Relaxed structures: I-42d CuGaS2(110) on P21/m PbTi3O7(100)

2 cells of CuGaS2(110) on 2 of PbTi3O7(100), with [1-10] along [010]; the film is strained by +2.5% and +1.5% in the plane and −1.6% along its normal. The learned potential PET-MAD placed the film on the substrate, for up to three pairs of terminations. DFT then relaxed up to 6 Å on each side of the interface, with the rest of the substrate held and the rest of the film rigid, and the same atoms of each slab alone.

The interface (24 Cu, 24 Ga, 84 O, 12 Pb, 48 S and 36 Ti atoms), relaxed in r2SCAN+rVV10:
228
Lattice="7.6159 0 0 0 10.7219 0 0 0 56" pbc="T T F"
Pb 2.676 4.617 7.237
Pb 6.484 4.617 7.237
O 1.058 6.358 7.582
O 4.866 6.358 7.582
O 0.904 3.631 8.239
O 4.712 3.631 8.239
O 0.967 9.135 8.675
O 4.775 9.135 8.675
O 2.85 0.628 8.802
O 6.658 0.628 8.802
Ti 2.87 9.646 9.044
Ti 6.678 9.646 9.044
Ti 0.983 7.157 9.13
Ti 4.791 7.157 9.13
O 2.878 7.548 9.496
O 6.686 7.548 9.496
Ti 0.921 3.531 10.063
Ti 4.729 3.531 10.063
O 0.952 5.494 10.121
O 4.76 5.494 10.121
O 2.834 3.2 10.207
O 6.642 3.2 10.207
O 0.935 1.581 10.559
O 4.743 1.581 10.559
Ti 2.84 1.295 10.7
Ti 6.648 1.295 10.7
O 2.861 9.925 10.882
O 6.669 9.925 10.882
O 0.963 7.807 11.429
O 4.771 7.807 11.429
Ti 2.865 8.136 11.744
Ti 6.673 8.136 11.744
O 0.942 3.971 12.089
O 4.75 3.971 12.089
Ti 0.963 5.779 12.062
Ti 4.771 5.779 12.062
O 2.862 6.202 12.078
O 6.67 6.202 12.078
O 2.846 1.447 12.56
O 6.654 1.447 12.56
O 2.856 8.655 13.421
O 6.664 8.655 13.421
Pb 0.952 0.259 13.664
Pb 4.76 0.259 13.664
Pb 2.856 3.487 13.755
Pb 6.664 3.487 13.755
O 0.952 5.813 13.998
O 4.76 5.813 13.998
O 0.952 2.308 14.794
O 4.76 2.308 14.794
O 2.856 10.488 15.335
O 6.664 10.488 15.335
O 0.952 8.257 15.38
O 4.76 8.257 15.38
Ti 2.856 8.668 15.36
Ti 6.664 8.668 15.36
Ti 0.952 6.254 15.712
Ti 4.76 6.254 15.712
O 2.856 6.673 16.034
O 6.664 6.673 16.034
O 0.952 4.526 16.535
O 4.76 4.526 16.535
Ti 0.952 2.537 16.634
Ti 4.76 2.537 16.634
O 2.856 2.223 16.797
O 6.664 2.223 16.797
O 0.952 0.587 17.139
O 4.76 0.587 17.139
Ti 2.856 0.273 17.303
Ti 6.664 0.273 17.303
O 2.856 9.005 17.401
O 6.664 9.005 17.401
O 0.952 6.858 17.903
O 4.76 6.858 17.903
Ti 2.856 7.278 18.224
Ti 6.664 7.278 18.224
O 0.952 3.043 18.602
O 4.76 3.043 18.602
Ti 0.952 4.864 18.577
Ti 4.76 4.864 18.577
O 2.856 5.274 18.556
O 6.664 5.274 18.556
O 2.856 0.502 19.143
O 6.664 0.502 19.143
O 2.856 7.719 19.939
O 6.664 7.719 19.939
Pb 0.952 10.045 20.182
Pb 4.76 10.045 20.182
Pb 2.856 2.55 20.273
Pb 6.664 2.55 20.273
O 0.952 4.876 20.515
O 4.76 4.876 20.515
O 0.953 1.367 21.306
O 4.757 1.365 21.315
O 0.953 7.334 21.884
O 4.759 7.338 21.883
Ti 2.852 7.746 21.888
Ti 6.667 7.76 21.892
O 2.849 9.552 21.876
O 6.668 9.566 21.86
Ti 0.947 5.382 22.203
Ti 4.765 5.397 22.196
O 2.857 5.737 22.521
O 6.663 5.729 22.493
O 4.756 3.596 23.042
Ti 0.951 1.529 23.142
O 0.954 3.596 23.055
Ti 4.762 1.522 23.154
O 2.854 1.236 23.285
O 6.663 1.25 23.281
O 4.757 10.367 23.746
O 0.952 10.375 23.763
O 2.853 8.049 23.899
O 6.666 8.072 23.875
Ti 2.857 9.979 23.892
Ti 6.661 9.976 23.902
O 0.97 5.913 24.416
O 4.741 5.929 24.431
Ti 2.854 6.353 24.836
Ti 0.942 3.909 24.917
Ti 4.763 3.901 24.881
Ti 6.667 6.368 24.856
O 0.961 2.137 25.087
O 4.749 2.148 25.111
O 2.859 4.347 25.192
O 6.661 4.327 25.168
O 2.858 10.272 25.705
O 6.655 10.298 25.698
O 2.82 6.834 26.508
O 6.704 6.828 26.456
Pb 0.958 0.436 26.645
Pb 4.747 0.366 26.744
S 1.045 3.674 27.897
Ga 2.924 7.649 28.138
S 4.829 3.648 28.167
Cu 6.661 7.502 28.251
S 0.932 8.766 28.318
S 4.808 8.79 28.311
Cu 2.852 2.616 28.628
Ga 6.845 2.771 28.77
Cu 0.91 4.772 29.902
S 6.688 0.834 29.972
S 2.882 0.856 30.038
Ga 4.687 4.992 30.045
S 2.777 6.203 29.988
S 6.668 6.155 30.055
Ga 0.999 10.196 30.064
Cu 4.743 10.23 30.051
Cu 6.649 2.225 31.825
Cu 2.859 7.565 31.844
Ga 2.877 2.23 31.901
S 0.967 3.521 31.872
S 4.761 3.552 31.872
Ga 6.676 7.565 31.868
S 0.961 8.885 31.931
S 4.77 8.88 31.901
S 2.864 0.854 33.731
S 6.667 0.858 33.723
Ga 0.959 4.9 33.729
Cu 4.764 4.912 33.728
S 2.86 6.219 33.723
S 6.672 6.215 33.731
Cu 0.956 10.273 33.728
Ga 4.767 10.261 33.729
Cu 2.86 2.231 35.57
Ga 6.67 2.22 35.576
S 0.956 3.537 35.58
S 4.768 3.536 35.571
Ga 2.862 7.581 35.576
Cu 6.668 7.592 35.57
S 0.96 8.897 35.571
S 4.764 8.898 35.58
S 2.86 0.858 37.416
S 6.672 0.854 37.424
Cu 0.956 4.912 37.42
Ga 4.767 4.9 37.421
S 2.864 6.215 37.424
S 6.667 6.219 37.416
Ga 0.959 10.261 37.421
Cu 4.764 10.273 37.42
Ga 2.862 2.22 39.268
Cu 6.668 2.231 39.263
S 0.96 3.536 39.264
S 4.764 3.537 39.272
Cu 2.86 7.592 39.263
Ga 6.67 7.581 39.268
S 0.956 8.898 39.272
S 4.768 8.897 39.264
S 2.864 0.854 41.116
S 6.667 0.858 41.108
Ga 0.959 4.9 41.113
Cu 4.764 4.912 41.113
S 2.86 6.219 41.108
S 6.672 6.215 41.116
Cu 0.956 10.273 41.113
Ga 4.767 10.261 41.113
Cu 2.86 2.231 42.955
Ga 6.67 2.22 42.961
S 0.956 3.537 42.965
S 4.768 3.536 42.956
Ga 2.862 7.581 42.961
Cu 6.668 7.592 42.955
S 0.96 8.897 42.956
S 4.764 8.898 42.965
S 6.679 0.835 44.807
S 2.854 0.869 44.79
Cu 0.943 4.918 44.838
Ga 4.786 4.887 44.809
S 2.871 6.196 44.807
S 6.662 6.23 44.79
Ga 0.978 10.248 44.809
Cu 4.751 10.279 44.838
Ga 2.821 2.258 46.65
S 4.783 3.484 46.631
Ga 6.629 7.619 46.65
S 0.975 8.845 46.631
S 0.882 3.489 46.661
S 4.689 8.85 46.661
Cu 6.615 2.001 46.798
Cu 2.807 7.361 46.798
Ga 1.078 5.329 47.959
Cu 4.708 5.275 47.974
Cu 0.9 10.636 47.974
Ga 4.886 10.69 47.959
S 2.888 0.899 48.469
S 6.696 6.26 48.469
S 6.681 0.873 48.773
S 2.873 6.234 48.773

The strained slab of I-42d CuGaS2(110) alone (24 Cu, 24 Ga and 48 S atoms), relaxed in r2SCAN+rVV10:
96
Lattice="7.6159 0 0 0 10.7219 0 0 0 34.56" pbc="T T F"
S 0.976 3.572 6.862
S 4.784 8.933 6.862
S 4.782 3.583 7.135
S 0.974 8.944 7.135
Cu 2.799 2.599 7.624
Cu 6.606 7.959 7.624
Ga 6.787 2.657 7.658
Ga 2.978 8.018 7.658
Cu 0.894 4.732 8.819
Cu 4.702 10.094 8.819
S 2.87 0.823 8.99
S 6.594 0.816 8.964
Ga 4.727 4.94 8.962
S 2.786 6.177 8.964
S 6.678 6.184 8.99
Ga 0.92 10.301 8.962
Ga 2.873 2.224 10.822
Cu 6.645 2.241 10.786
S 0.961 3.532 10.815
S 4.753 3.563 10.831
Cu 2.837 7.602 10.786
Ga 6.681 7.585 10.822
S 0.945 8.924 10.831
S 4.769 8.893 10.815
S 2.855 0.866 12.67
S 6.658 0.87 12.662
Ga 0.95 4.912 12.667
Cu 4.755 4.924 12.667
S 2.85 6.231 12.662
S 6.663 6.227 12.67
Cu 0.947 10.285 12.667
Ga 4.758 10.273 12.667
Cu 2.851 2.243 14.509
Ga 6.661 2.232 14.515
S 0.947 3.549 14.519
S 4.759 3.548 14.51
Ga 2.853 7.593 14.515
Cu 6.659 7.604 14.509
S 0.951 8.909 14.51
S 4.754 8.91 14.519
S 2.85 0.87 16.354
S 6.663 0.866 16.363
Cu 0.947 4.924 16.359
Ga 4.758 4.912 16.36
S 2.855 6.227 16.363
S 6.658 6.231 16.354
Ga 0.95 10.273 16.36
Cu 4.755 10.285 16.359
Ga 2.853 2.232 18.207
Cu 6.659 2.243 18.201
S 0.951 3.548 18.202
S 4.754 3.549 18.211
Cu 2.851 7.604 18.201
Ga 6.661 7.593 18.207
S 0.947 8.91 18.211
S 4.759 8.909 18.202
S 6.658 0.87 20.047
S 2.85 6.231 20.047
S 2.855 0.866 20.055
Ga 0.95 4.912 20.052
Cu 4.755 4.924 20.051
S 6.663 6.227 20.055
Cu 0.947 10.285 20.051
Ga 4.758 10.273 20.052
Cu 2.851 2.243 21.894
Ga 6.661 2.232 21.899
S 0.947 3.549 21.904
S 4.759 3.548 21.895
Ga 2.853 7.593 21.899
Cu 6.659 7.604 21.894
S 0.951 8.909 21.895
S 4.754 8.91 21.904
S 6.67 0.847 23.746
S 2.845 0.881 23.729
Ga 4.777 4.899 23.748
S 2.862 6.208 23.746
S 6.653 6.242 23.729
Ga 0.969 10.26 23.748
Cu 0.933 4.93 23.777
Cu 4.741 10.291 23.777
Ga 2.812 2.27 25.588
S 0.872 3.501 25.599
S 4.774 3.496 25.57
Ga 6.62 7.631 25.588
S 0.966 8.857 25.57
S 4.68 8.862 25.599
Cu 6.605 2.013 25.737
Cu 2.797 7.374 25.737
Ga 1.069 5.341 26.898
Cu 4.699 5.287 26.913
Cu 0.891 10.648 26.913
Ga 4.877 10.702 26.898
S 2.879 0.911 27.407
S 6.687 6.272 27.407
S 6.672 0.885 27.712
S 2.864 6.246 27.712
